Relaxed crystal structures

TlSnP (P63mc), relaxed in r2SCAN+rVV10:
{"group": "P6_3mc", "cell": {"a": 3.939, "c": 12.019}, "sites": [["Tl", "2b", "1/3", "2/3", 0], ["Sn", "2a", 0, 0, 0.2164], ["P", "2b", "1/3", "2/3", 0.3254]]}

CaSnP (P4/nmm), relaxed in r2SCAN+rVV10:
{"group": "P4/nmm", "origin": 2, "cell": {"a": 4.165, "c": 8.767}, "sites": [["Ca", "2c", 0.25, 0.25, 0.1591], ["Sn", "2c", 0.25, 0.25, 0.5496], ["P", "2c", 0.25, 0.25, 0.8304]]}
